Relaxed structures: InAs0.375Sb0.625/In0.5625Al0.4375Sb on InAs0.375Sb0.625(001)

Each layer is strained to the substrate's lattice, and an alloy is one quasirandom cell.

Bulk In0.5625Al0.4375Sb, strained in its (001) plane (7 Al, 9 In and 16 Sb atoms), relaxed in r2SCAN+rVV10:
32
Lattice="8.9972 0 0 0 8.9972 0 0 0 12.7192" pbc="T T T"
Al 4.531 4.529 0.835
In 8.967 4.529 0.841
In 4.531 8.966 0.841
In 8.964 8.962 0.846
Sb 2.335 4.594 2.362
Sb 6.662 4.501 2.461
Sb 2.25 8.901 2.484
Sb 6.746 0.001 2.583
In 2.261 2.292 3.997
Al 6.733 2.293 4.001
Al 2.263 6.702 3.993
Al 6.734 6.707 3.997
Sb -0.001 6.649 5.467
Sb 4.499 6.661 5.489
Sb 4.594 2.335 5.587
Sb 8.901 2.343 5.564
Al 4.527 4.53 7.11
Al 8.968 4.529 7.106
In 4.53 8.967 7.109
In 8.963 8.966 7.105
Sb 2.25 4.502 8.547
Sb 6.747 4.596 8.646
Sb 2.257 0.003 8.723
Sb 6.737 8.905 8.822
In 2.27 2.304 10.312
In 6.73 2.299 10.312
In 2.268 6.697 10.312
Al 6.731 6.7 10.312
Sb 8.903 6.736 11.847
Sb 0.002 2.256 11.947
Sb 4.595 6.651 11.925
Sb 4.501 2.344 12.024

A superlattice of the two layers (11 Al, 11 As, 37 In and 37 Sb atoms), relaxed in r2SCAN:
96
Lattice="8.9972 0 0 0 8.9972 0 0 0 38.1485" pbc="T T T"
In 4.405 0.009 0.815
In 0.101 4.519 0.843
In 4.404 4.493 0.816
In 0.101 8.978 0.808
As 2.258 0.012 2.386
As 2.266 4.486 2.399
Sb 6.737 4.5 2.395
Sb 6.745 8.995 2.384
In 2.257 2.246 3.915
In 2.315 6.751 3.859
In 6.656 6.751 4.036
In 6.749 2.246 4.058
As 0.033 2.249 5.462
As 4.47 2.247 5.461
Sb 0.03 6.749 5.537
As 4.445 6.749 5.483
In 4.48 0.008 6.948
In 4.48 4.49 6.948
In 0.01 0.129 7.065
In 0.01 4.37 7.064
Sb 2.283 0.044 8.689
Sb 6.709 0.04 8.69
Sb 2.281 4.455 8.692
Sb 6.71 4.458 8.693
In 2.246 6.75 10.29
In 6.752 6.75 10.34
In 2.351 2.246 10.413
In 6.634 2.247 10.453
Sb 0.025 2.238 12.011
As 4.462 2.247 11.999
Sb 4.468 6.749 11.994
Sb 0.033 6.757 12.015
In 4.403 0.106 13.571
In 4.405 4.392 13.565
In 0.11 0.005 13.724
In 0.113 4.492 13.684
As 2.317 0.034 15.23
Sb 6.695 0.048 15.213
Sb 6.717 4.449 15.177
As 2.301 4.461 15.2
In 2.384 6.732 16.646
In 2.285 2.262 16.766
In 6.586 6.731 16.773
In 6.727 2.265 16.932
Sb 0.012 6.759 18.193
As 0.044 2.239 18.276
As 4.46 6.654 18.35
As 4.463 2.341 18.378
Al 4.486 4.503 19.697
In 0.009 0.069 19.81
In 0.01 4.43 19.77
In 4.485 8.991 19.765
Sb 6.644 4.485 21.328
Sb 2.352 4.56 21.316
Sb 6.735 0.018 21.484
Sb 2.258 8.934 21.475
Al 6.715 2.302 22.925
Al 2.264 6.694 22.925
Al 6.735 6.7 22.886
In 2.282 2.302 22.998
Sb 8.987 6.648 24.397
Sb 4.51 6.657 24.421
Sb 8.886 2.343 24.509
Sb 4.615 2.335 24.57
Al 4.534 4.54 26.072
Al 8.964 4.531 26.055
In 4.536 8.953 26.073
In 8.959 8.962 26.06
Sb 2.249 4.507 27.509
Sb 6.751 4.601 27.611
Sb 2.256 0.002 27.695
Sb 6.741 8.904 27.799
In 2.273 2.313 29.297
In 6.734 2.308 29.288
In 2.27 6.694 29.299
Al 6.735 6.694 29.288
Sb 8.897 6.719 30.834
Sb 8.995 2.268 30.946
Sb 4.607 6.639 30.916
Sb 4.512 2.356 31.021
In 4.55 8.964 32.54
In 8.948 8.953 32.541
Al 4.549 4.533 32.584
In 8.953 4.535 32.59
Sb 2.338 4.611 34.095
Sb 2.249 8.886 34.145
Sb 6.667 4.506 34.265
Sb 6.75 8.992 34.316
In 2.246 2.263 35.657
Al 2.27 6.733 35.718
Al 6.744 2.263 35.785
Al 6.734 6.737 35.805
Sb 0.044 6.729 37.235
Sb 4.533 2.249 37.286
Sb 8.959 2.267 37.305
Sb 4.461 6.749 37.27
